Relaxed crystal structures

K2InIO6 (Fm-3m), relaxed in PBE:
{"group": "Fm-3m", "cell": {"a": 8.194}, "sites": [["K", "8c", 0.25, 0.25, 0.25], ["In", "4a", 0, 0, 0], ["I", "4b", 0.5, 0.5, 0.5], ["O", "24e", 0.2665, 0, 0]]}
